Relaxed structures from a DFT study of these cases:
- HfCl4 adsorbed on a full inhibitor layer of aniline (bound by aniline → C6H6N* + ½ H2; 2.6 per nm²), less one molecule per cell, on bare Mo(110)
- the reaction HfCl4 → HfCl3* + Cl* at a full inhibitor layer of aniline (bound by aniline → C6H6N* + ½ H2; 2.6 per nm²) on bare Mo(110)
- the reaction HfCl4 → HfCl3* + Cl* at a full inhibitor layer of aniline (bound by aniline → C6H6N* + ½ H2; 2.6 per nm²), less one molecule per cell, on bare Mo(110)
- HfCl4 adsorbed on a full inhibitor layer of aniline (bound by aniline → C6H6N* + ½ H2; 2.6 per nm²) on bare Mo(110)

They can include metastable forms and reference structures, such as a clean host or a free molecule. Learned potentials proposed many of the starting structures, and made any amorphous part.

A slab (C18Cl4H18HfMo88N3), relaxed in r2SCAN+rVV10 with the first 44 atoms held:
132
Lattice="12.9631 0 0 -6.1003 11.8623 0 0 0 25" pbc="T T F"
Mo 6.482 0 6
Mo 9.15 0.539 6
Mo 11.819 1.078 6
Mo 1.525 1.618 6
Mo 4.194 2.157 6
Mo 6.863 2.696 6
Mo 9.532 3.235 6
Mo -0.762 3.774 6
Mo 1.906 4.314 6
Mo 4.575 4.853 6
Mo 7.244 5.392 6
Mo -3.05 5.931 6
Mo -0.381 6.47 6
Mo 2.288 7.01 6
Mo 4.957 7.549 6
Mo 7.625 8.088 6
Mo -2.669 8.627 6
Mo 0 9.166 6
Mo 2.669 9.706 6
Mo 5.338 10.245 6
Mo -4.957 10.784 6
Mo -2.288 11.323 6
Mo 0 0 8.223
Mo 2.669 0.539 8.223
Mo 5.338 1.078 8.223
Mo 8.007 1.618 8.223
Mo 10.676 2.157 8.223
Mo 0.381 2.696 8.223
Mo 3.05 3.235 8.223
Mo 5.719 3.774 8.223
Mo 8.388 4.314 8.223
Mo -1.906 4.853 8.223
Mo 0.763 5.392 8.223
Mo 3.431 5.931 8.223
Mo 6.1 6.47 8.223
Mo 8.769 7.01 8.223
Mo -1.525 7.549 8.223
Mo 1.144 8.088 8.223
Mo 3.813 8.627 8.223
Mo 6.482 9.166 8.223
Mo -3.813 9.706 8.223
Mo -1.144 10.245 8.223
Mo 1.525 10.784 8.223
Mo 4.194 11.323 8.223
Mo 11.819 1.046 10.443
Mo 1.534 1.579 10.401
Mo 4.19 2.181 10.444
Mo 6.872 2.695 10.426
Mo 9.54 3.22 10.444
Mo -0.792 3.793 10.444
Mo 4.579 4.864 10.428
Mo 7.235 5.393 10.442
Mo 9.896 5.954 10.442
Mo 2.288 7.016 10.449
Mo 4.957 7.538 10.399
Mo 0 9.164 10.43
Mo -2.292 11.342 10.435
Mo 6.472 0.036 10.456
Mo 9.168 0.536 10.512
Mo 1.913 4.325 10.479
Mo -0.37 6.474 10.501
Mo 7.627 8.092 10.492
Mo -2.672 8.626 10.494
Mo 2.637 9.731 10.473
Mo 5.325 10.248 10.464
Mo -4.95 10.747 10.467
Mo 2.686 0.555 12.507
Mo 0.487 2.658 12.516
Mo 3.027 3.27 12.582
Mo 5.642 3.785 12.616
Mo 8.438 4.326 12.579
Mo -1.855 4.82 12.608
Mo 6.117 6.431 12.585
Mo 3.945 8.615 12.551
Mo 6.507 9.17 12.649
Mo -1.123 10.304 12.576
Mo 1.54 10.762 12.639
Mo 5.381 1.128 12.665
Mo 8.007 1.697 12.735
Mo 10.761 2.114 12.713
Mo 0.714 5.411 12.724
Mo 3.402 5.937 12.695
Mo 8.746 6.949 12.662
Mo -1.542 7.544 12.671
Mo 1.126 8.105 12.737
Mo -3.804 9.701 12.677
Mo 6.831 11.835 12.674
Mo 4.131 11.354 12.759
N 7.44 5.759 14.261
N -0.674 4.577 14.369
N 2.775 10.494 14.389
C -0.581 3.158 14.546
C 7.11 4.37 14.49
C 2.892 9.062 14.551
C 0.894 1.165 14.724
C 0.76 2.611 14.681
C 8.176 3.398 14.706
C 1.918 6.74 14.659
C 4.215 8.529 14.745
Cl 7.935 8.767 14.716
Cl -2.474 10.867 14.736
C 11.405 0.885 14.81
C 6.489 1.591 14.772
C 11.225 2.327 14.849
C 5.435 2.59 14.788
C 5.757 3.987 14.793
C 4.365 7.085 14.757
C 12.736 0.308 14.891
C 7.867 2.007 14.929
C 3.251 6.203 14.881
C 1.706 8.21 14.859
H 1.861 0.792 15.047
Hf -0.356 9.333 14.958
H 1.525 3.23 15.148
H 9.103 3.795 15.1
H 1.133 6.127 15.107
H 7.765 6.235 15.105
H 5.334 6.725 15.093
H 6.251 0.624 15.199
H 4.475 2.302 15.206
H -0.895 5.104 15.214
H 4.989 9.143 15.197
H 10.614 0.292 15.263
H 5.095 4.695 15.26
H 2.588 10.991 15.26
H 3.339 5.276 15.435
Cl -1.787 7.421 15.354
H 6.775 11.21 15.374
H 10.428 2.738 15.454
H 8.52 1.417 15.563
H 1.304 8.377 15.898
Cl 0.343 10.645 16.874
